Relaxed structures: Ia-3 Mg3P2(110) on I-42d CuInSe2(110)

2 cells of Mg3P2(110) on 4 of CuInSe2(110), with [001] along [001]; the film is strained by −3.0% and −3.3% in the plane and +2.0% along its normal. The learned potential PET-MAD placed the film on the substrate, for up to three pairs of terminations. DFT then relaxed up to 6 Å on each side of the interface, with the rest of the substrate held and the rest of the film rigid, and the same atoms of each slab alone.

The interface (44 Cu, 44 In, 120 Mg, 80 P and 88 Se atoms), relaxed in r2SCAN+rVV10:
376
Lattice="-9.4933 6.689 0 -9.4262 -13.3781 0 0 0 56" pbc="T T F"
Se -16.367 -5.762 6.759
Se -9.264 -5.762 6.759
Se -11.654 0.927 6.759
Se -4.551 0.927 6.759
Se -11.814 -9.3 6.926
Se -14.204 -2.611 6.926
Se -7.101 -2.611 6.926
Se -9.491 4.078 6.926
In -18.438 -6.863 7.631
In -11.335 -6.863 7.631
Cu -16.252 -3.615 7.647
Cu -9.149 -3.615 7.647
In -13.725 -0.174 7.631
In -6.622 -0.174 7.631
Cu -11.539 3.074 7.647
Cu -4.436 3.074 7.647
Cu -15.611 -6.563 8.868
Cu -8.508 -6.563 8.868
Cu -10.898 0.126 8.868
Cu -3.794 0.126 8.868
Se -15.336 -9.035 8.971
Se -8.233 -9.035 8.971
Se -10.623 -2.346 8.971
Se -3.52 -2.346 8.971
In -10.614 -10.113 9.073
In -13.004 -3.424 9.073
In -5.9 -3.424 9.073
In -8.29 3.265 9.073
Se -13.187 -6 9.204
Se -6.084 -6 9.204
Se -8.474 0.689 9.204
Se -1.371 0.689 9.204
Se -16.635 -5.927 10.972
Se -9.532 -5.927 10.972
Se -11.922 0.762 10.972
Se -4.819 0.762 10.972
In -14.17 -10.001 11.095
In -7.067 -10.001 11.095
Cu -11.825 -6.695 11.079
Cu -4.722 -6.695 11.079
In -9.457 -3.312 11.095
In -2.354 -3.312 11.095
Cu -7.112 -0.006 11.079
Cu -0.009 -0.006 11.079
Se -11.728 -9.105 11.23
Se -14.118 -2.416 11.23
Se -7.015 -2.416 11.23
Se -9.405 4.273 11.23
Se -10.542 -12.441 13.02
Se -12.932 -5.752 13.02
Se -5.829 -5.752 13.02
Se -8.219 0.937 13.02
Cu -10.621 -10.033 13.144
In -15.368 -6.689 13.144
In -8.265 -6.689 13.144
Cu -13.011 -3.344 13.144
Cu -5.908 -3.344 13.144
In -10.655 0 13.144
In -3.552 0 13.144
Cu -8.298 3.345 13.144
Se -8.328 -9.298 13.267
Se -10.718 -2.609 13.267
Se -3.614 -2.609 13.267
Se -6.005 4.08 13.267
Se -11.879 -9.298 15.066
Se -14.269 -2.609 15.066
Se -7.166 -2.609 15.066
Se -9.556 4.08 15.066
Cu -7.07 -10.034 15.189
In -11.816 -6.689 15.189
In -4.713 -6.689 15.189
Cu -9.46 -3.344 15.189
Cu -2.357 -3.344 15.189
In -7.103 0 15.189
In 0 0 15.189
Cu -4.747 3.344 15.189
Se -16.483 -5.752 15.313
Se -9.38 -5.752 15.313
Se -11.77 0.937 15.313
Se -4.667 0.937 15.313
Se -15.288 -9.096 17.111
Se -8.185 -9.096 17.111
Se -10.575 -2.407 17.111
Se -3.472 -2.407 17.111
In -10.621 -10.033 17.235
Cu -15.368 -6.689 17.235
Cu -8.265 -6.689 17.235
In -13.011 -3.344 17.235
In -5.908 -3.344 17.235
Cu -10.655 0 17.235
Cu -3.552 0 17.235
In -8.298 3.345 17.235
Se -13.074 -5.954 17.359
Se -5.971 -5.954 17.359
Se -8.361 0.735 17.359
Se -1.258 0.735 17.359
Se -16.626 -5.954 19.157
Se -9.523 -5.954 19.157
Se -11.913 0.735 19.157
Se -4.809 0.735 19.157
In -7.07 -10.034 19.281
Cu -11.816 -6.689 19.281
Cu -4.713 -6.689 19.281
In -9.46 -3.344 19.281
In -2.357 -3.344 19.281
Cu -7.103 0 19.281
Cu 0 0 19.281
In -4.747 3.344 19.281
Se -11.737 -9.096 19.404
Se -14.127 -2.407 19.404
Se -7.024 -2.407 19.404
Se -9.414 4.282 19.404
Se -10.542 -12.441 21.203
Se -12.932 -5.752 21.203
Se -5.829 -5.752 21.203
Se -8.219 0.937 21.203
Cu -10.621 -10.033 21.326
In -15.368 -6.689 21.326
In -8.265 -6.689 21.326
Cu -13.011 -3.344 21.326
Cu -5.908 -3.344 21.326
In -10.655 0 21.326
In -3.552 0 21.326
Cu -8.298 3.345 21.326
Se -8.328 -9.298 21.45
Se -10.718 -2.609 21.45
Se -3.614 -2.609 21.45
Se -6.005 4.08 21.45
Se -11.895 -9.287 23.221
Se -14.269 -2.605 23.225
Se -7.182 -2.595 23.223
Se -9.564 4.097 23.234
Cu -11.826 3.303 23.326
In -9.426 -13.353 23.398
Cu -7.066 -10.027 23.373
In -11.813 -6.674 23.377
In -4.735 -6.683 23.385
Cu -9.465 -3.347 23.372
In -7.106 0.012 23.379
Cu -4.753 3.346 23.368
Se -16.479 -5.739 23.486
Se -9.377 -5.748 23.509
Se -11.775 0.918 23.496
Se -4.67 0.954 23.467
Se -3.499 -2.342 25.148
In -10.529 -10.06 25.28
Se -8.149 -9.057 25.291
Se -15.28 -9.045 25.254
Se -10.572 -2.414 25.301
In -8.231 3.308 25.316
Cu -8.266 -6.664 25.442
Cu -15.387 -6.64 25.442
In -13.002 -3.376 25.365
In -5.917 -3.335 25.371
Cu -10.586 -0.012 25.366
Cu -3.517 0.067 25.379
Se -13.073 -5.97 25.555
Se -5.976 -5.918 25.555
Se -8.323 0.735 25.579
Se -1.231 0.744 25.608
In -2.394 -3.305 27.24
Se -16.668 -5.923 27.329
Se -4.807 0.734 27.277
Se -11.837 0.761 27.336
Se -11.768 -9.109 27.444
Se -14.214 -2.253 27.376
In -4.867 3.283 27.433
In -7.125 -10.051 27.507
Se -9.505 -5.972 27.471
In -9.454 -3.352 27.462
Se -7.075 -2.283 27.47
Se -9.419 4.334 27.501
Cu -11.911 -6.567 27.633
Cu -4.738 -6.479 27.588
Cu -9.485 -13.2 27.747
Cu -7.14 0.203 27.695
Mg -10.414 -0.238 29.332
Mg -10.436 -10.365 29.358
P -13.147 -5.727 29.405
Mg -13.061 -3.208 29.435
P -3.586 -2.507 29.407
Mg -3.575 0.101 29.384
P -15.186 -9.096 29.537
Mg -7.96 -6.77 29.472
Mg -15.555 -6.591 29.51
P -5.747 -5.833 29.49
Mg -7.984 3.216 29.529
P -8.222 -9.251 29.59
Mg -6.053 -3.393 29.59
P -8.212 0.785 29.566
Mg -12.934 1.664 29.629
P -10.529 -2.752 29.697
P -1.078 0.574 29.737
Mg -12.852 -8.135 29.76
Mg -10.752 -5.326 29.813
Mg -10.727 4.792 29.909
Mg -16.306 -3.451 31.45
Mg -6.859 -0.108 31.407
P -11.714 -9.475 31.5
Mg -14.297 -0.193 31.531
P -11.736 0.567 31.498
Mg -4.788 3.101 31.531
Mg -18.402 -6.826 31.643
Mg -8.939 -3.516 31.639
P -9.232 -6.01 31.677
P -4.462 0.603 31.742
Mg -9.445 1.512 31.683
P -9.21 4.038 31.704
Mg -9.467 -8.503 31.756
P -13.92 -2.708 31.77
P -16.143 -5.927 31.921
Mg -13.672 -5.241 31.898
P -6.684 -2.588 31.925
Mg -4.232 -1.896 31.936
Mg -11.591 -1.854 32.026
Mg -2.11 1.424 31.96
P -7.928 -9.214 33.641
P -7.964 0.813 33.65
Mg -7.817 -6.659 33.746
Mg -10.6 -5.293 33.726
Mg -12.482 1.379 33.748
Mg -10.614 4.75 33.729
Mg -12.456 -8.655 33.76
Mg -7.843 3.35 33.763
P -10.165 -12.831 33.869
P -5.4 -6.216 33.919
P -10.189 -2.807 33.853
P -5.424 3.805 33.897
Mg -15.229 -7.132 33.977
Mg -17.44 -4.961 33.999
Mg -5.765 -3.784 33.989
Mg -14.942 -2.093 34.033
Mg -7.973 -1.609 34
Mg -5.485 1.224 34.023
P -12.863 -6.164 34.106
P -3.392 -2.818 34.105
Mg -11.475 -11.861 35.769
Mg -9.106 -8.755 35.815
P -9.252 -6.186 35.812
Mg -11.508 -1.827 35.769
Mg -9.14 1.279 35.815
P -9.286 3.848 35.812
P -11.554 -9.369 36.039
P -16.3 -6.023 36.041
Mg -14.042 -4.953 36.006
P -6.841 -2.679 36.041
Mg -4.582 -1.609 36.006
P -11.587 0.665 36.039
Mg -9.101 -3.751 36.076
Mg -9.135 6.282 36.076
Mg -14 -9.987 36.265
Mg -11.631 -6.876 36.314
P -13.886 -2.52 36.268
Mg -14.034 0.047 36.265
P -4.426 0.824 36.268
Mg -11.664 3.158 36.314
P -10.255 -12.583 37.974
P -10.289 -2.549 37.974
Mg -15.148 -7.085 38.064
Mg -8.222 -6.631 38.067
Mg -17.381 -4.937 38.087
Mg -5.688 -3.74 38.064
Mg -7.921 -1.593 38.087
Mg -8.255 3.402 38.067
P -8.256 -9.195 38.196
P -12.939 -5.894 38.201
P -3.479 -2.549 38.201
P -8.289 0.839 38.196
Mg -10.658 -10.099 38.331
Mg -12.556 -3.415 38.338
Mg -15.336 -2.028 38.307
Mg -10.692 -0.066 38.331
Mg -3.096 -0.07 38.338
Mg -5.876 1.317 38.307
P -5.743 -6.165 38.422
P -5.776 3.869 38.422
Mg -11.565 -6.797 40.086
P -16.435 -6.128 40.132
Mg -9.443 -3.512 40.136
P -6.975 -2.783 40.132
Mg -11.598 3.237 40.086
Mg -9.477 6.521 40.136
Mg -13.663 -10.221 40.318
Mg -13.696 -0.188 40.318
P -9.195 -6.028 40.361
Mg -14.19 -5.174 40.397
P -13.947 -2.681 40.357
Mg -4.731 -1.829 40.397
P -4.487 0.664 40.357
P -9.228 4.005 40.361
P -11.419 -9.268 40.584
Mg -8.951 -8.544 40.578
Mg -6.826 -5.254 40.629
P -11.453 0.766 40.584
Mg -8.984 1.489 40.578
Mg -6.859 4.78 40.629
P -12.653 -5.886 42.294
P -3.193 -2.542 42.294
Mg -17.198 -5.295 42.381
Mg -12.553 -3.334 42.403
Mg -7.739 -1.95 42.381
Mg -15.332 -1.944 42.381
Mg -3.093 0.011 42.403
Mg -5.872 1.401 42.381
P -10.105 -12.89 42.517
P -14.915 -9.499 42.515
P -5.455 -6.154 42.515
P -10.138 -2.857 42.517
Mg -10.475 -10.459 42.63
Mg -10.177 -5.42 42.65
Mg -10.508 -0.425 42.63
Mg -10.211 4.614 42.65
P -8.106 -9.501 42.742
Mg -12.705 -8.311 42.652
P -8.139 0.533 42.742
Mg -12.739 1.723 42.652
Mg -16.221 -8.516 44.403
Mg -13.853 -5.41 44.45
Mg -6.761 -5.172 44.403
Mg -4.393 -2.066 44.45
P -13.989 -2.843 44.454
P -4.529 0.502 44.454
Mg -9.296 -8.266 44.624
Mg -9.329 1.768 44.624
P -11.54 -9.377 44.662
P -16.296 -6.015 44.667
P -6.837 -2.671 44.667
Mg -13.843 -0.405 44.679
P -11.573 0.657 44.662
Mg -4.383 2.94 44.679
Mg -18.743 -6.65 44.889
P -9.144 -5.846 44.891
Mg -16.389 -3.52 44.939
Mg -9.283 -3.306 44.889
Mg -6.929 -0.176 44.939
P -9.177 4.188 44.891
P -14.997 -9.219 46.564
P -5.537 -5.875 46.564
Mg -10.417 -10.429 46.703
Mg -12.624 -8.308 46.716
Mg -12.908 -3.311 46.687
Mg -10.45 -0.396 46.703
Mg -3.448 0.034 46.687
Mg -12.658 1.726 46.716
P -12.928 -5.871 46.781
P -3.468 -2.526 46.781
P -8.215 -9.203 46.865
P -8.248 0.831 46.865
Mg -15.38 -6.715 46.986
Mg -7.815 -6.697 47.037
Mg -10.514 -5.418 47.045
Mg -5.92 -3.37 46.986
Mg -7.848 3.337 47.037
Mg -10.548 4.615 47.045
P -10.384 -2.835 47.128
P -0.924 0.509 47.128
Mg -16.217 -3.641 48.477
Mg -6.757 -0.297 48.477
Mg -14.151 -0.311 48.559
Mg -4.691 3.033 48.559
P -11.772 -9.49 48.818
Mg -9.7 -8.283 48.836
Mg -18.072 -7.05 48.792
Mg -8.612 -3.705 48.792
P -11.806 0.543 48.818
Mg -9.733 1.751 48.836
P -13.933 -2.721 49.016
P -4.473 0.623 49.016
P -9.136 -6.015 49.068
Mg -13.747 -5.217 49.066
Mg -11.64 -1.883 49.062
Mg -4.288 -1.873 49.066
Mg -2.18 1.461 49.062
P -9.169 4.018 49.068
P -16.043 -5.932 49.285
P -6.583 -2.587 49.285

The strained slab of Ia-3 Mg3P2(110) alone (120 Mg and 80 P atoms), relaxed in r2SCAN+rVV10:
200
Lattice="-9.4933 6.689 0 -9.4262 -13.3781 0 0 0 33.6" pbc="T T F"
P -14.913 -9.284 6.743
P -5.454 -5.939 6.743
P -8.131 -9.222 6.999
P -13.157 -5.797 7.019
P -3.698 -2.453 7.019
P -8.164 0.811 6.999
Mg -13.002 -3.315 7.108
Mg -3.543 0.03 7.108
Mg -10.073 -10.582 7.17
Mg -12.754 -8.222 7.163
P -10.538 -2.915 7.241
Mg -10.106 -0.549 7.17
P -1.078 0.429 7.241
Mg -12.788 1.812 7.162
Mg -7.563 -6.9 7.334
Mg -7.596 3.133 7.334
Mg -15.392 -6.986 7.442
Mg -5.932 -3.642 7.442
Mg -10.82 -5.353 7.565
Mg -10.853 4.681 7.565
Mg -16.361 -3.446 8.909
Mg -6.901 -0.101 8.909
P -11.639 -9.505 8.985
Mg -14.214 -0.145 8.992
P -11.673 0.529 8.984
Mg -4.755 3.2 8.992
Mg -9.373 -8.501 9.186
Mg -18.45 -6.828 9.196
P -9.112 -5.994 9.23
Mg -8.99 -3.483 9.196
Mg -9.407 1.532 9.186
P -9.146 4.04 9.23
P -13.993 -2.672 9.296
P -4.534 0.672 9.296
P -16.2 -5.909 9.522
Mg -13.731 -5.199 9.491
P -6.74 -2.565 9.523
Mg -11.606 -1.968 9.508
Mg -4.271 -1.855 9.491
Mg -2.147 1.376 9.508
P -7.942 -9.218 11.197
P -7.975 0.815 11.197
Mg -12.418 -8.662 11.267
Mg -7.79 -6.689 11.335
Mg -10.569 -5.299 11.28
Mg -12.451 1.371 11.267
Mg -7.824 3.345 11.335
Mg -10.602 4.734 11.28
P -14.83 -9.557 11.416
P -5.37 -6.213 11.416
P -10.223 -2.81 11.421
P -0.763 0.535 11.421
Mg -15.229 -7.132 11.551
P -12.848 -6.166 11.639
Mg -17.476 -4.945 11.574
Mg -5.769 -3.788 11.551
P -3.388 -2.821 11.639
Mg -14.968 -2.092 11.572
Mg -8.017 -1.601 11.575
Mg -5.508 1.253 11.572
Mg -11.482 -11.857 13.31
Mg -11.515 -1.823 13.31
Mg -9.113 -8.751 13.357
P -9.259 -6.182 13.354
Mg -9.147 1.283 13.357
P -9.293 3.852 13.354
Mg -14.049 -4.949 13.547
Mg -4.589 -1.605 13.547
P -11.561 -9.365 13.581
P -16.308 -6.019 13.583
Mg -9.108 -3.747 13.617
P -6.848 -2.675 13.583
P -11.594 0.669 13.581
Mg -9.142 6.286 13.617
Mg -14.007 -9.983 13.806
P -13.893 -2.516 13.809
Mg -14.041 0.051 13.806
P -4.434 0.828 13.809
Mg -11.638 -6.872 13.855
Mg -11.671 3.162 13.855
P -10.262 -12.579 15.516
P -10.296 -2.545 15.516
Mg -15.155 -7.081 15.605
Mg -8.229 -6.627 15.608
Mg -17.388 -4.933 15.629
Mg -5.695 -3.736 15.605
Mg -7.928 -1.589 15.629
Mg -8.262 3.406 15.608
P -8.263 -9.191 15.738
P -12.946 -5.89 15.742
P -3.486 -2.545 15.742
P -8.296 0.843 15.738
Mg -15.343 -2.024 15.848
Mg -5.883 1.321 15.848
Mg -10.665 -10.095 15.873
Mg -12.563 -3.411 15.879
Mg -10.699 -0.062 15.873
Mg -3.103 -0.066 15.879
P -5.75 -6.161 15.963
P -5.783 3.873 15.963
Mg -11.572 -6.793 17.627
Mg -11.605 3.241 17.627
P -16.442 -6.124 17.673
Mg -9.45 -3.508 17.677
P -6.982 -2.779 17.673
Mg -9.484 6.525 17.677
Mg -13.67 -10.217 17.859
P -9.202 -6.024 17.902
Mg -14.197 -5.17 17.938
P -13.954 -2.677 17.899
Mg -4.738 -1.825 17.938
Mg -13.703 -0.184 17.859
P -4.494 0.668 17.899
P -9.235 4.009 17.902
P -11.426 -9.264 18.125
Mg -8.958 -8.54 18.119
P -11.46 0.77 18.125
Mg -8.991 1.493 18.119
Mg -6.833 -5.25 18.17
Mg -6.866 4.784 18.17
P -12.66 -5.882 19.835
P -3.2 -2.538 19.835
Mg -17.205 -5.291 19.922
Mg -12.56 -3.33 19.945
Mg -15.339 -1.94 19.922
Mg -7.746 -1.946 19.922
Mg -3.1 0.015 19.945
Mg -5.879 1.405 19.922
P -10.112 -12.886 20.059
P -14.922 -9.495 20.056
P -5.462 -6.15 20.056
P -10.145 -2.853 20.059
Mg -10.482 -10.455 20.171
Mg -12.712 -8.307 20.193
Mg -10.184 -5.416 20.191
Mg -10.515 -0.421 20.171
Mg -12.746 1.727 20.193
Mg -10.218 4.618 20.191
P -8.113 -9.497 20.283
P -8.146 0.537 20.283
Mg -16.228 -8.512 21.944
Mg -6.768 -5.168 21.944
Mg -13.86 -5.406 21.991
P -13.996 -2.839 21.995
Mg -4.4 -2.062 21.991
P -4.536 0.506 21.995
P -11.547 -9.373 22.203
Mg -9.303 -8.262 22.166
P -16.303 -6.011 22.209
P -6.844 -2.667 22.209
Mg -13.85 -0.401 22.221
P -11.58 0.661 22.203
Mg -9.336 1.772 22.166
Mg -4.39 2.944 22.221
Mg -18.75 -6.646 22.43
P -9.151 -5.842 22.432
Mg -9.29 -3.302 22.43
P -9.184 4.192 22.432
Mg -16.396 -3.516 22.48
Mg -6.936 -0.172 22.48
P -15.004 -9.215 24.106
P -5.544 -5.871 24.106
Mg -10.424 -10.425 24.245
Mg -12.915 -3.307 24.228
Mg -10.457 -0.392 24.245
Mg -3.455 0.038 24.228
Mg -12.631 -8.304 24.257
P -12.935 -5.867 24.322
P -3.475 -2.522 24.322
Mg -12.665 1.73 24.257
P -8.222 -9.199 24.406
P -8.255 0.835 24.406
Mg -15.387 -6.711 24.527
Mg -5.927 -3.366 24.527
Mg -7.822 -6.693 24.578
Mg -10.521 -5.414 24.586
Mg -7.855 3.341 24.578
Mg -10.555 4.619 24.586
P -10.391 -2.831 24.669
P -0.931 0.513 24.669
Mg -16.224 -3.637 26.018
Mg -6.764 -0.293 26.018
Mg -14.158 -0.307 26.1
Mg -4.698 3.037 26.1
Mg -18.079 -7.046 26.333
Mg -8.619 -3.701 26.333
P -11.779 -9.486 26.359
Mg -9.707 -8.279 26.378
P -11.813 0.547 26.359
Mg -9.74 1.755 26.378
P -9.143 -6.011 26.61
Mg -13.754 -5.213 26.608
P -13.94 -2.717 26.557
Mg -11.647 -1.879 26.603
Mg -4.295 -1.869 26.608
P -4.48 0.627 26.557
Mg -2.187 1.465 26.603
P -9.176 4.022 26.61
P -16.049 -5.928 26.826
P -6.59 -2.583 26.826
